Relaxed structures from a DFT study of SiHCl3 adsorbed on Si-terminated CoSi2(111)

They can include metastable forms and reference structures, such as a clean host or a free molecule. Learned potentials proposed many of the starting structures, and made any amorphous part.

A slab (Cl3Co36HSi73), relaxed in rev-vdW-DF2 with the first 54 atoms held:
113
Lattice="11.3475 0 0 -5.6737 9.8272 0 0 0 30" pbc="T T F"
Si 0 2.184 6
Si 3.783 2.184 6
Si 7.565 2.184 6
Si -1.891 5.46 6
Si 1.891 5.46 6
Si 5.674 5.46 6
Si -3.782 8.735 6
Si 0 8.735 6
Si 3.783 8.735 6
Co 1.891 1.092 6.772
Co 5.674 1.092 6.772
Co 9.456 1.092 6.772
Co 0 4.368 6.772
Co 3.783 4.368 6.772
Co 7.565 4.368 6.772
Co -1.891 7.643 6.772
Co 1.891 7.643 6.772
Co 5.674 7.643 6.772
Si 0 0 7.544
Si 3.783 0 7.544
Si 7.565 0 7.544
Si -1.891 3.276 7.544
Si 1.891 3.276 7.544
Si 5.674 3.276 7.544
Si -3.783 6.552 7.544
Si 0 6.552 7.544
Si 3.783 6.552 7.544
Si 1.891 1.092 9.088
Si 5.674 1.092 9.088
Si 9.456 1.092 9.088
Si 0 4.368 9.088
Si 3.783 4.368 9.088
Si 7.565 4.368 9.088
Si -1.891 7.643 9.088
Si 1.891 7.643 9.088
Si 5.674 7.643 9.088
Co 0 0 9.861
Co 3.783 0 9.861
Co 7.565 0 9.861
Co -1.891 3.276 9.861
Co 1.891 3.276 9.861
Co 5.674 3.276 9.861
Co -3.783 6.552 9.861
Co 0 6.552 9.861
Co 3.783 6.552 9.861
Si 0 2.184 10.633
Si 3.783 2.184 10.633
Si 7.565 2.184 10.633
Si -1.891 5.46 10.633
Si 1.891 5.46 10.633
Si 5.674 5.46 10.633
Si -3.782 8.735 10.633
Si 0 8.735 10.633
Si 3.783 8.735 10.633
Si -1.855 3.255 12.194
Si 1.927 3.253 12.193
Si 5.71 3.254 12.193
Si -3.745 6.531 12.193
Si 0.034 6.531 12.193
Si 3.818 6.531 12.194
Si -5.637 9.808 12.193
Si -1.855 9.806 12.193
Si 1.926 9.808 12.193
Co 0.032 2.165 12.94
Co 3.815 2.163 12.937
Co 7.598 2.165 12.94
Co -1.859 5.44 12.94
Co 1.922 5.439 12.936
Co 5.708 5.44 12.936
Co -3.748 8.717 12.937
Co 0.031 8.717 12.937
Co 3.816 8.719 12.936
Si 1.918 1.076 13.715
Si 5.702 1.076 13.715
Si 9.484 1.077 13.717
Si 0.027 4.351 13.717
Si 3.81 4.351 13.706
Si 7.593 4.351 13.717
Si -1.864 7.627 13.715
Si 1.918 7.628 13.706
Si 5.702 7.628 13.706
Si 0.028 2.167 15.258
Si 3.811 2.165 15.255
Si 7.594 2.167 15.258
Si -1.862 5.443 15.258
Si 1.917 5.441 15.255
Si 5.705 5.441 15.255
Si -3.752 8.72 15.255
Si 0.027 8.72 15.255
Si 3.811 8.722 15.255
Co 1.918 1.076 16.019
Co 5.701 1.076 16.019
Co 9.483 1.076 16.022
Co 3.81 4.35 16.003
Co 0.027 4.352 16.022
Co 7.592 4.352 16.021
Co -1.864 7.628 16.019
Co 1.917 7.629 16.003
Co 5.703 7.629 16.004
Si -1.87 3.263 16.702
Si 1.915 3.264 16.697
Si 5.693 3.264 16.697
Si -3.763 6.54 16.698
Si 0.024 6.54 16.697
Si 3.804 6.539 16.67
Si -5.652 9.812 16.697
Si -1.869 9.814 16.7
Si 1.913 9.812 16.697
Cl 2.146 5.56 20.02
Cl 5.488 5.562 20.025
Cl 3.817 8.456 20.021
Si 3.815 6.526 20.703
H 3.813 6.527 22.179

A slab (Cl3Co36HSi73), relaxed in rev-vdW-DF2 with the first 54 atoms held:
113
Lattice="11.3475 0 0 -5.6737 9.8272 0 0 0 30" pbc="T T F"
Si 0 2.184 6
Si 3.783 2.184 6
Si 7.565 2.184 6
Si -1.891 5.46 6
Si 1.891 5.46 6
Si 5.674 5.46 6
Si -3.782 8.735 6
Si 0 8.735 6
Si 3.783 8.735 6
Co 1.891 1.092 6.772
Co 5.674 1.092 6.772
Co 9.456 1.092 6.772
Co 0 4.368 6.772
Co 3.783 4.368 6.772
Co 7.565 4.368 6.772
Co -1.891 7.643 6.772
Co 1.891 7.643 6.772
Co 5.674 7.643 6.772
Si 0 0 7.544
Si 3.783 0 7.544
Si 7.565 0 7.544
Si -1.891 3.276 7.544
Si 1.891 3.276 7.544
Si 5.674 3.276 7.544
Si -3.783 6.552 7.544
Si 0 6.552 7.544
Si 3.783 6.552 7.544
Si 1.891 1.092 9.088
Si 5.674 1.092 9.088
Si 9.456 1.092 9.088
Si 0 4.368 9.088
Si 3.783 4.368 9.088
Si 7.565 4.368 9.088
Si -1.891 7.643 9.088
Si 1.891 7.643 9.088
Si 5.674 7.643 9.088
Co 0 0 9.861
Co 3.783 0 9.861
Co 7.565 0 9.861
Co -1.891 3.276 9.861
Co 1.891 3.276 9.861
Co 5.674 3.276 9.861
Co -3.783 6.552 9.861
Co 0 6.552 9.861
Co 3.783 6.552 9.861
Si 0 2.184 10.633
Si 3.783 2.184 10.633
Si 7.565 2.184 10.633
Si -1.891 5.46 10.633
Si 1.891 5.46 10.633
Si 5.674 5.46 10.633
Si -3.782 8.735 10.633
Si 0 8.735 10.633
Si 3.783 8.735 10.633
Si -1.855 3.255 12.194
Si 1.927 3.253 12.193
Si 5.71 3.255 12.193
Si -3.746 6.531 12.193
Si 0.036 6.53 12.193
Si 3.819 6.53 12.193
Si -5.636 9.807 12.193
Si -1.856 9.807 12.193
Si 1.927 9.807 12.193
Co 0.033 2.165 12.939
Co 3.815 2.164 12.938
Co 7.598 2.166 12.938
Co -1.859 5.44 12.938
Co 1.924 5.439 12.936
Co 5.707 5.44 12.938
Co -3.75 8.716 12.938
Co 0.031 8.717 12.936
Co 3.817 8.717 12.937
Si 1.919 1.076 13.716
Si 5.702 1.076 13.713
Si 9.484 1.076 13.713
Si 0.027 4.352 13.713
Si 3.811 4.351 13.713
Si 7.593 4.352 13.715
Si -1.864 7.627 13.713
Si 1.919 7.627 13.705
Si 5.702 7.627 13.713
Si 0.03 2.167 15.257
Si 3.811 2.166 15.257
Si 7.594 2.168 15.256
Si -1.863 5.442 15.256
Si 1.921 5.441 15.255
Si 5.704 5.442 15.256
Si -3.753 8.719 15.257
Si 0.028 8.719 15.255
Si 3.813 8.719 15.255
Co 1.919 1.076 16.019
Co 5.701 1.076 16.016
Co 9.484 1.077 16.016
Co 0.027 4.351 16.016
Co 3.811 4.351 16.015
Co 7.593 4.352 16.019
Co -1.864 7.627 16.015
Co 1.919 7.627 16.001
Co 5.702 7.627 16.016
Si -1.869 3.263 16.699
Si 1.914 3.264 16.698
Si 5.696 3.263 16.699
Si -3.76 6.539 16.699
Si 0.024 6.54 16.689
Si 3.803 6.539 16.689
Si -5.652 9.814 16.699
Si -1.868 9.814 16.699
Si 1.913 9.812 16.689
Cl 1.949 5.68 19.971
Cl 0.234 8.551 19.975
Cl 3.577 8.6 19.975
Si 1.92 7.609 20.652
H 1.92 7.607 22.127

A slab (Cl3Co36HSi73), relaxed in rev-vdW-DF2 with the first 54 atoms held:
113
Lattice="11.3475 0 0 -5.6737 9.8272 0 0 0 30" pbc="T T F"
Si 0 2.184 6
Si 3.783 2.184 6
Si 7.565 2.184 6
Si -1.891 5.46 6
Si 1.891 5.46 6
Si 5.674 5.46 6
Si -3.782 8.735 6
Si 0 8.735 6
Si 3.783 8.735 6
Co 1.891 1.092 6.772
Co 5.674 1.092 6.772
Co 9.456 1.092 6.772
Co 0 4.368 6.772
Co 3.783 4.368 6.772
Co 7.565 4.368 6.772
Co -1.891 7.643 6.772
Co 1.891 7.643 6.772
Co 5.674 7.643 6.772
Si 0 0 7.544
Si 3.783 0 7.544
Si 7.565 0 7.544
Si -1.891 3.276 7.544
Si 1.891 3.276 7.544
Si 5.674 3.276 7.544
Si -3.783 6.552 7.544
Si 0 6.552 7.544
Si 3.783 6.552 7.544
Si 1.891 1.092 9.088
Si 5.674 1.092 9.088
Si 9.456 1.092 9.088
Si 0 4.368 9.088
Si 3.783 4.368 9.088
Si 7.565 4.368 9.088
Si -1.891 7.643 9.088
Si 1.891 7.643 9.088
Si 5.674 7.643 9.088
Co 0 0 9.861
Co 3.783 0 9.861
Co 7.565 0 9.861
Co -1.891 3.276 9.861
Co 1.891 3.276 9.861
Co 5.674 3.276 9.861
Co -3.783 6.552 9.861
Co 0 6.552 9.861
Co 3.783 6.552 9.861
Si 0 2.184 10.633
Si 3.783 2.184 10.633
Si 7.565 2.184 10.633
Si -1.891 5.46 10.633
Si 1.891 5.46 10.633
Si 5.674 5.46 10.633
Si -3.782 8.735 10.633
Si 0 8.735 10.633
Si 3.783 8.735 10.633
Si -1.857 3.255 12.193
Si 1.927 3.255 12.194
Si 5.711 3.255 12.193
Si -3.746 6.531 12.193
Si 0.035 6.532 12.193
Si 3.82 6.532 12.193
Si -5.638 9.805 12.193
Si -1.855 9.805 12.193
Si 1.927 9.806 12.194
Co 0.031 2.164 12.936
Co 3.817 2.164 12.936
Co 7.598 2.164 12.94
Co -1.86 5.442 12.937
Co 1.924 5.443 12.936
Co 5.708 5.442 12.937
Co -3.75 8.714 12.937
Co 0.033 8.717 12.94
Co 3.815 8.717 12.94
Si 1.919 1.075 13.706
Si 5.702 1.076 13.717
Si 9.483 1.076 13.717
Si 0.027 4.352 13.706
Si 3.811 4.352 13.706
Si 7.593 4.351 13.715
Si -1.863 7.628 13.715
Si 1.919 7.628 13.716
Si 5.701 7.628 13.715
Si 0.026 2.166 15.255
Si 3.815 2.166 15.255
Si 7.594 2.167 15.258
Si -1.864 5.444 15.255
Si 1.921 5.446 15.255
Si 5.705 5.444 15.255
Si -3.753 8.716 15.255
Si 0.029 8.719 15.258
Si 3.811 8.719 15.258
Co 1.919 1.074 16.003
Co 5.702 1.076 16.021
Co 9.484 1.076 16.022
Co 0.026 4.353 16.003
Co 3.812 4.353 16.003
Co 7.593 4.352 16.019
Co -1.864 7.628 16.019
Co 1.919 7.628 16.022
Co 5.701 7.628 16.019
Si -1.867 3.265 16.697
Si 1.914 3.263 16.67
Si 5.694 3.265 16.697
Si -3.76 6.539 16.7
Si 0.022 6.536 16.698
Si 3.805 6.536 16.697
Si -5.649 9.816 16.697
Si -1.871 9.816 16.697
Si 1.913 9.815 16.702
Cl 0.256 2.293 20.02
Cl 3.599 2.292 20.022
Cl 1.929 5.186 20.025
Si 1.928 3.256 20.703
H 1.927 3.254 22.179

A slab (Cl3Co36HSi73), relaxed in rev-vdW-DF2 with the first 54 atoms held:
113
Lattice="11.3475 0 0 -5.6737 9.8272 0 0 0 30" pbc="T T F"
Si 0 2.184 6
Si 3.783 2.184 6
Si 7.565 2.184 6
Si -1.891 5.46 6
Si 1.891 5.46 6
Si 5.674 5.46 6
Si -3.782 8.735 6
Si 0 8.735 6
Si 3.783 8.735 6
Co 1.891 1.092 6.772
Co 5.674 1.092 6.772
Co 9.456 1.092 6.772
Co 0 4.368 6.772
Co 3.783 4.368 6.772
Co 7.565 4.368 6.772
Co -1.891 7.643 6.772
Co 1.891 7.643 6.772
Co 5.674 7.643 6.772
Si 0 0 7.544
Si 3.783 0 7.544
Si 7.565 0 7.544
Si -1.891 3.276 7.544
Si 1.891 3.276 7.544
Si 5.674 3.276 7.544
Si -3.783 6.552 7.544
Si 0 6.552 7.544
Si 3.783 6.552 7.544
Si 1.891 1.092 9.088
Si 5.674 1.092 9.088
Si 9.456 1.092 9.088
Si 0 4.368 9.088
Si 3.783 4.368 9.088
Si 7.565 4.368 9.088
Si -1.891 7.643 9.088
Si 1.891 7.643 9.088
Si 5.674 7.643 9.088
Co 0 0 9.861
Co 3.783 0 9.861
Co 7.565 0 9.861
Co -1.891 3.276 9.861
Co 1.891 3.276 9.861
Co 5.674 3.276 9.861
Co -3.783 6.552 9.861
Co 0 6.552 9.861
Co 3.783 6.552 9.861
Si 0 2.184 10.633
Si 3.783 2.184 10.633
Si 7.565 2.184 10.633
Si -1.891 5.46 10.633
Si 1.891 5.46 10.633
Si 5.674 5.46 10.633
Si -3.782 8.735 10.633
Si 0 8.735 10.633
Si 3.783 8.735 10.633
Si -1.854 3.256 12.193
Si 1.927 3.255 12.193
Si 5.71 3.256 12.193
Si -3.746 6.53 12.194
Si 0.036 6.529 12.193
Si 3.818 6.53 12.193
Si -5.637 9.806 12.193
Si -1.856 9.806 12.193
Si 1.928 9.806 12.193
Co 0.033 2.165 12.938
Co 3.814 2.166 12.936
Co 7.6 2.166 12.937
Co -1.858 5.44 12.939
Co 1.924 5.44 12.938
Co 5.707 5.441 12.938
Co -3.75 8.716 12.938
Co 0.033 8.714 12.936
Co 3.816 8.716 12.938
Si 1.919 1.076 13.713
Si 5.702 1.076 13.705
Si 9.484 1.076 13.713
Si 0.028 4.352 13.716
Si 3.811 4.352 13.713
Si 7.593 4.352 13.713
Si -1.864 7.627 13.713
Si 1.919 7.627 13.713
Si 5.702 7.627 13.715
Si 0.029 2.168 15.257
Si 3.81 2.168 15.255
Si 7.596 2.168 15.255
Si -1.861 5.442 15.257
Si 1.92 5.442 15.257
Si 5.703 5.444 15.256
Si -3.754 8.718 15.256
Si 0.029 8.716 15.255
Si 3.813 8.718 15.256
Co 1.918 1.076 16.016
Co 5.702 1.076 16.001
Co 9.485 1.076 16.016
Co 0.028 4.352 16.019
Co 3.81 4.352 16.016
Co 7.593 4.352 16.016
Co -1.864 7.627 16.016
Co 1.92 7.627 16.015
Co 5.701 7.627 16.019
Si -1.87 3.262 16.698
Si 1.914 3.262 16.699
Si 5.696 3.261 16.689
Si -3.76 6.539 16.699
Si 0.023 6.54 16.698
Si 3.805 6.539 16.699
Si -5.651 9.814 16.699
Si -1.867 9.815 16.689
Si 1.912 9.815 16.689
Cl 4.033 2.019 19.977
Cl 7.376 2.048 19.974
Cl 0.055 8.965 19.972
Si 5.713 1.067 20.653
H 5.715 1.066 22.129

A slab (Cl3Co36HSi73), relaxed in rev-vdW-DF2 with the first 54 atoms held:
113
Lattice="11.3475 0 0 -5.6737 9.8272 0 0 0 30" pbc="T T F"
Si 0 2.184 6
Si 3.783 2.184 6
Si 7.565 2.184 6
Si -1.891 5.46 6
Si 1.891 5.46 6
Si 5.674 5.46 6
Si -3.782 8.735 6
Si 0 8.735 6
Si 3.783 8.735 6
Co 1.891 1.092 6.772
Co 5.674 1.092 6.772
Co 9.456 1.092 6.772
Co 0 4.368 6.772
Co 3.783 4.368 6.772
Co 7.565 4.368 6.772
Co -1.891 7.643 6.772
Co 1.891 7.643 6.772
Co 5.674 7.643 6.772
Si 0 0 7.544
Si 3.783 0 7.544
Si 7.565 0 7.544
Si -1.891 3.276 7.544
Si 1.891 3.276 7.544
Si 5.674 3.276 7.544
Si -3.783 6.552 7.544
Si 0 6.552 7.544
Si 3.783 6.552 7.544
Si 1.891 1.092 9.088
Si 5.674 1.092 9.088
Si 9.456 1.092 9.088
Si 0 4.368 9.088
Si 3.783 4.368 9.088
Si 7.565 4.368 9.088
Si -1.891 7.643 9.088
Si 1.891 7.643 9.088
Si 5.674 7.643 9.088
Co 0 0 9.861
Co 3.783 0 9.861
Co 7.565 0 9.861
Co -1.891 3.276 9.861
Co 1.891 3.276 9.861
Co 5.674 3.276 9.861
Co -3.783 6.552 9.861
Co 0 6.552 9.861
Co 3.783 6.552 9.861
Si 0 2.184 10.633
Si 3.783 2.184 10.633
Si 7.565 2.184 10.633
Si -1.891 5.46 10.633
Si 1.891 5.46 10.633
Si 5.674 5.46 10.633
Si -3.782 8.735 10.633
Si 0 8.735 10.633
Si 3.783 8.735 10.633
Si -1.855 3.255 12.193
Si 1.927 3.255 12.193
Si 5.709 3.254 12.193
Si -3.747 6.531 12.193
Si 0.037 6.531 12.193
Si 3.817 6.531 12.193
Si -5.638 9.806 12.193
Si -1.855 9.806 12.193
Si 1.927 9.805 12.193
Co 0.033 2.164 12.938
Co 3.814 2.164 12.938
Co 7.598 2.163 12.936
Co -1.857 5.441 12.937
Co 1.924 5.441 12.938
Co 5.705 5.441 12.936
Co -3.75 8.717 12.938
Co 0.033 8.716 12.938
Co 3.815 8.716 12.938
Si 1.919 1.076 13.715
Si 5.701 1.076 13.713
Si 9.484 1.076 13.713
Si 0.028 4.351 13.713
Si 3.81 4.351 13.713
Si 7.592 4.351 13.705
Si -1.864 7.628 13.714
Si 1.919 7.627 13.716
Si 5.701 7.628 13.713
Si 0.03 2.166 15.256
Si 3.81 2.166 15.256
Si 7.594 2.164 15.255
Si -1.861 5.443 15.255
Si 1.92 5.443 15.257
Si 5.701 5.443 15.255
Si -3.754 8.719 15.256
Si 0.029 8.718 15.257
Si 3.811 8.718 15.257
Co 1.918 1.076 16.019
Co 5.7 1.075 16.016
Co 9.484 1.075 16.016
Co 0.028 4.351 16.016
Co 3.809 4.351 16.015
Co 7.592 4.351 16.001
Co -1.864 7.628 16.016
Co 1.918 7.627 16.019
Co 5.701 7.628 16.016
Si -1.871 3.263 16.689
Si 1.913 3.263 16.699
Si 5.697 3.263 16.688
Si -3.761 6.536 16.689
Si 0.021 6.538 16.699
Si 3.805 6.538 16.699
Si -5.652 9.814 16.699
Si -1.87 9.814 16.699
Si 1.913 9.815 16.698
Cl 7.585 2.4 19.964
Cl -2.112 5.308 19.979
Cl 5.892 5.284 19.967
Si 7.568 4.328 20.649
H 7.562 4.323 22.124
